Relaxed structures from a DFT study of Al(CH3)2F adsorbed on Rh(111)

They can include metastable forms and reference structures, such as a clean host or a free molecule. Learned potentials proposed many of the starting structures, and made any amorphous part.

A slab (AlC2FH6Rh64), relaxed in rev-vdW-DF2 with the first 32 atoms held:
74
Lattice="10.7803 0 0 -5.3901 9.336 0 0 0 25" pbc="T T F"
Rh 0 1.556 6
Rh 2.695 1.556 6
Rh 5.39 1.556 6
Rh 8.085 1.556 6
Rh -1.347 3.89 6
Rh 1.347 3.89 6
Rh 4.043 3.89 6
Rh 6.738 3.89 6
Rh -2.695 6.224 6
Rh 0 6.224 6
Rh 2.695 6.224 6
Rh 5.39 6.224 6
Rh -4.043 8.558 6
Rh -1.348 8.558 6
Rh 1.348 8.558 6
Rh 4.043 8.558 6
Rh 1.347 0.778 8.2
Rh 4.043 0.778 8.2
Rh 6.738 0.778 8.2
Rh 9.433 0.778 8.2
Rh 0 3.112 8.2
Rh 2.695 3.112 8.2
Rh 5.39 3.112 8.2
Rh 8.085 3.112 8.2
Rh -1.347 5.446 8.2
Rh 1.347 5.446 8.2
Rh 4.043 5.446 8.2
Rh 6.738 5.446 8.2
Rh -2.695 7.78 8.2
Rh 0 7.78 8.2
Rh 2.695 7.78 8.2
Rh 5.39 7.78 8.2
Rh 2.682 0.011 10.352
Rh 5.388 0.003 10.366
Rh 8.099 0.004 10.382
Rh 10.77 0.006 10.411
Rh 1.327 2.322 10.387
Rh 4.027 2.336 10.366
Rh 6.739 2.333 10.366
Rh 9.436 2.32 10.382
Rh -0.006 4.666 10.355
Rh 2.687 4.673 10.36
Rh 5.381 4.68 10.366
Rh 8.082 4.668 10.366
Rh -1.357 7.007 10.36
Rh 1.346 7.008 10.355
Rh 4.043 7.026 10.387
Rh 6.721 7.008 10.352
Rh 2.702 1.56 12.534
Rh 5.37 1.566 12.53
Rh 8.041 1.581 12.525
Rh -1.372 3.919 12.518
Rh 1.352 3.91 12.515
Rh 4.037 3.893 12.528
Rh 6.719 3.902 12.53
Rh -2.707 6.232 12.528
Rh -0.011 6.23 12.517
Rh 2.68 6.21 12.515
Rh 5.39 6.217 12.534
Rh -4 8.534 12.533
Rh -1.361 8.564 12.528
Rh 1.311 8.565 12.518
Rh -0.015 1.625 12.72
Rh 3.976 8.537 12.72
Al -5.26 9.261 14.501
C -0.147 2.185 14.818
H -0.794 3.079 14.757
C 3.428 8.373 14.819
H 2.328 8.462 14.754
H 0.834 2.487 15.211
H 3.674 7.381 15.224
H -0.654 1.595 15.614
H 3.668 9.122 15.606
F -4.648 8.907 16.014

A slab (AlC2FH6Rh64), relaxed in rev-vdW-DF2 with the first 32 atoms held:
74
Lattice="10.7803 0 0 -5.3901 9.336 0 0 0 25" pbc="T T F"
Rh 0 1.556 6
Rh 2.695 1.556 6
Rh 5.39 1.556 6
Rh 8.085 1.556 6
Rh -1.347 3.89 6
Rh 1.347 3.89 6
Rh 4.043 3.89 6
Rh 6.738 3.89 6
Rh -2.695 6.224 6
Rh 0 6.224 6
Rh 2.695 6.224 6
Rh 5.39 6.224 6
Rh -4.043 8.558 6
Rh -1.348 8.558 6
Rh 1.348 8.558 6
Rh 4.043 8.558 6
Rh 1.347 0.778 8.2
Rh 4.043 0.778 8.2
Rh 6.738 0.778 8.2
Rh 9.433 0.778 8.2
Rh 0 3.112 8.2
Rh 2.695 3.112 8.2
Rh 5.39 3.112 8.2
Rh 8.085 3.112 8.2
Rh -1.347 5.446 8.2
Rh 1.347 5.446 8.2
Rh 4.043 5.446 8.2
Rh 6.738 5.446 8.2
Rh -2.695 7.78 8.2
Rh 0 7.78 8.2
Rh 2.695 7.78 8.2
Rh 5.39 7.78 8.2
Rh 2.69 0.005 10.366
Rh 5.384 0.011 10.367
Rh 8.078 0.007 10.367
Rh 10.774 -0.001 10.361
Rh 1.347 2.337 10.355
Rh 9.422 2.338 10.355
Rh 4.047 2.354 10.385
Rh 6.723 2.354 10.382
Rh -0.005 4.669 10.362
Rh 2.711 4.665 10.386
Rh 5.383 4.666 10.41
Rh 8.059 4.664 10.386
Rh -1.359 6.998 10.366
Rh 1.348 6.997 10.366
Rh 4.034 6.993 10.352
Rh 6.736 6.994 10.354
Rh 2.676 1.537 12.517
Rh 5.383 1.532 12.522
Rh 8.087 1.532 12.521
Rh -0.007 1.554 12.518
Rh -1.333 3.901 12.515
Rh 1.316 3.899 12.515
Rh -2.7 6.24 12.529
Rh -0.012 6.232 12.53
Rh 2.675 6.246 12.533
Rh 5.377 6.282 12.53
Rh -4.056 8.559 12.531
Rh -1.354 8.554 12.532
Rh 1.338 8.557 12.53
Rh 4.038 8.559 12.526
Rh 3.977 3.862 12.727
Rh 6.792 3.856 12.73
Al 5.386 4.835 14.505
H 3.04 2.546 14.769
H 7.74 2.522 14.762
C 3.553 3.521 14.836
C 7.202 3.484 14.834
H 2.847 4.261 15.241
H 7.885 4.229 15.268
H 4.317 3.323 15.62
H 6.423 3.252 15.593
F 5.405 5.56 16.009

A slab (AlC2FH6Rh64), relaxed in rev-vdW-DF2 with the first 32 atoms held:
74
Lattice="10.7803 0 0 -5.3901 9.336 0 0 0 25" pbc="T T F"
Rh 0 1.556 6
Rh 2.695 1.556 6
Rh 5.39 1.556 6
Rh 8.085 1.556 6
Rh -1.347 3.89 6
Rh 1.347 3.89 6
Rh 4.043 3.89 6
Rh 6.738 3.89 6
Rh -2.695 6.224 6
Rh 0 6.224 6
Rh 2.695 6.224 6
Rh 5.39 6.224 6
Rh -4.043 8.558 6
Rh -1.348 8.558 6
Rh 1.348 8.558 6
Rh 4.043 8.558 6
Rh 1.347 0.778 8.2
Rh 4.043 0.778 8.2
Rh 6.738 0.778 8.2
Rh 9.433 0.778 8.2
Rh 0 3.112 8.2
Rh 2.695 3.112 8.2
Rh 5.39 3.112 8.2
Rh 8.085 3.112 8.2
Rh -1.347 5.446 8.2
Rh 1.347 5.446 8.2
Rh 4.043 5.446 8.2
Rh 6.738 5.446 8.2
Rh -2.695 7.78 8.2
Rh 0 7.78 8.2
Rh 2.695 7.78 8.2
Rh 5.39 7.78 8.2
Rh -0.008 0.015 10.398
Rh 2.681 0.003 10.37
Rh 5.39 0.004 10.363
Rh 8.081 0.012 10.354
Rh -1.34 2.328 10.376
Rh 1.34 2.329 10.37
Rh 4.036 2.338 10.363
Rh 6.741 2.337 10.368
Rh -2.692 4.667 10.359
Rh 0 4.667 10.366
Rh 2.676 4.664 10.397
Rh 5.382 4.676 10.362
Rh -1.353 7.006 10.361
Rh 1.344 7.004 10.365
Rh 4.036 7.004 10.355
Rh 6.725 7.019 10.373
Rh 2.737 1.545 12.515
Rh 5.395 1.56 12.53
Rh 8.07 1.563 12.54
Rh -1.4 3.92 12.514
Rh 4.057 3.897 12.529
Rh 6.725 3.902 12.528
Rh -2.705 6.229 12.523
Rh -0.012 6.245 12.525
Rh 2.689 6.237 12.535
Rh 5.378 6.225 12.526
Rh -1.339 8.561 12.524
Rh 1.346 8.562 12.528
Rh 4.013 8.553 12.538
Rh 1.359 3.893 12.582
Rh -4.02 8.553 12.573
Rh 0.008 1.619 12.693
C 0.601 2.686 14.442
H 1.166 3.71 14.422
Al 10.341 0.027 14.664
H -0.292 2.956 15.03
F -4.274 8.708 15.028
H 1.297 2.083 15.051
H 8.442 1.131 15.995
C 9.261 0.441 16.245
H 3.423 8.854 16.646
H 9.879 0.891 17.038

A slab (AlC2FH6Rh64), relaxed in rev-vdW-DF2 with the first 32 atoms held:
74
Lattice="10.7803 0 0 -5.3901 9.336 0 0 0 25" pbc="T T F"
Rh 0 1.556 6
Rh 2.695 1.556 6
Rh 5.39 1.556 6
Rh 8.085 1.556 6
Rh -1.347 3.89 6
Rh 1.347 3.89 6
Rh 4.043 3.89 6
Rh 6.738 3.89 6
Rh -2.695 6.224 6
Rh 0 6.224 6
Rh 2.695 6.224 6
Rh 5.39 6.224 6
Rh -4.043 8.558 6
Rh -1.348 8.558 6
Rh 1.348 8.558 6
Rh 4.043 8.558 6
Rh 1.347 0.778 8.2
Rh 4.043 0.778 8.2
Rh 6.738 0.778 8.2
Rh 9.433 0.778 8.2
Rh 0 3.112 8.2
Rh 2.695 3.112 8.2
Rh 5.39 3.112 8.2
Rh 8.085 3.112 8.2
Rh -1.347 5.446 8.2
Rh 1.347 5.446 8.2
Rh 4.043 5.446 8.2
Rh 6.738 5.446 8.2
Rh -2.695 7.78 8.2
Rh 0 7.78 8.2
Rh 2.695 7.78 8.2
Rh 5.39 7.78 8.2
Rh 1.342 2.336 10.342
Rh 2.695 0.004 10.366
Rh 10.77 0.005 10.365
Rh -1.348 2.348 10.365
Rh 4.032 2.348 10.364
Rh 6.731 2.339 10.358
Rh -2.692 4.674 10.361
Rh 0.002 4.692 10.389
Rh 2.683 4.692 10.388
Rh 5.377 4.675 10.361
Rh -1.343 7.001 10.375
Rh 1.342 6.992 10.413
Rh 4.026 7 10.377
Rh 6.732 7.008 10.365
Rh 0.001 9.33 10.358
Rh 2.686 9.332 10.36
Rh -0.003 1.57 12.529
Rh 2.68 1.571 12.524
Rh 5.381 1.569 12.521
Rh 8.076 1.569 12.526
Rh -1.367 3.889 12.533
Rh 1.343 3.865 12.526
Rh 4.047 3.885 12.538
Rh 6.731 3.89 12.525
Rh -2.727 6.226 12.517
Rh 5.401 6.227 12.518
Rh -4.054 8.574 12.529
Rh -1.369 8.588 12.52
Rh 1.335 8.598 12.522
Rh 4.044 8.583 12.516
Rh -0.061 6.258 12.742
Rh 2.733 6.251 12.739
Al 1.33 5.282 14.528
C 3.146 6.637 14.84
C -0.488 6.656 14.832
H -1.031 7.615 14.755
H 3.525 7.672 14.786
H 3.951 5.978 15.193
H -1.169 5.913 15.272
H 0.293 6.895 15.587
H 2.406 6.708 15.67
F 1.293 4.559 16.032

A slab (AlC2FH6Rh64), relaxed in rev-vdW-DF2 with the first 32 atoms held:
74
Lattice="10.7803 0 0 -5.3901 9.336 0 0 0 25" pbc="T T F"
Rh 0 1.556 6
Rh 2.695 1.556 6
Rh 5.39 1.556 6
Rh 8.085 1.556 6
Rh -1.347 3.89 6
Rh 1.347 3.89 6
Rh 4.043 3.89 6
Rh 6.738 3.89 6
Rh -2.695 6.224 6
Rh 0 6.224 6
Rh 2.695 6.224 6
Rh 5.39 6.224 6
Rh -4.043 8.558 6
Rh -1.348 8.558 6
Rh 1.348 8.558 6
Rh 4.043 8.558 6
Rh 1.347 0.778 8.2
Rh 4.043 0.778 8.2
Rh 6.738 0.778 8.2
Rh 9.433 0.778 8.2
Rh 0 3.112 8.2
Rh 2.695 3.112 8.2
Rh 5.39 3.112 8.2
Rh 8.085 3.112 8.2
Rh -1.347 5.446 8.2
Rh 1.347 5.446 8.2
Rh 4.043 5.446 8.2
Rh 6.738 5.446 8.2
Rh -2.695 7.78 8.2
Rh 0 7.78 8.2
Rh 2.695 7.78 8.2
Rh 5.39 7.78 8.2
Rh 2.684 0.003 10.362
Rh 10.775 0.005 10.355
Rh 4.036 2.338 10.363
Rh 6.734 2.333 10.363
Rh 9.43 2.336 10.365
Rh 1.341 2.352 10.397
Rh 0.001 4.669 10.366
Rh 2.696 4.677 10.37
Rh 5.381 4.678 10.37
Rh 8.08 4.671 10.361
Rh -1.345 7 10.359
Rh 1.357 6.998 10.376
Rh 4.026 7.002 10.398
Rh 6.717 7.004 10.373
Rh 0 9.332 10.368
Rh 2.682 9.333 10.354
Rh 2.697 1.54 12.529
Rh -0.014 1.555 12.535
Rh 5.388 1.55 12.53
Rh 8.081 1.555 12.528
Rh -1.372 3.89 12.525
Rh 4.073 3.859 12.515
Rh 6.739 3.881 12.524
Rh -2.705 6.231 12.523
Rh -0.052 6.254 12.514
Rh -4.05 8.568 12.526
Rh -1.364 8.563 12.528
Rh 1.334 8.568 12.54
Rh 4.033 8.586 12.538
Rh 1.35 3.879 12.582
Rh 5.406 6.207 12.573
Rh 2.645 6.186 12.693
H 1.409 4.141 14.423
C 2.02 5.138 14.443
Al 3.801 7.368 14.665
H 2.891 4.832 15.048
H 1.346 5.78 15.033
F 5.147 6.351 15.027
H 1.89 8.448 15.999
C 2.902 8.092 16.246
H 3.47 8.948 16.643
H 2.83 7.334 17.041
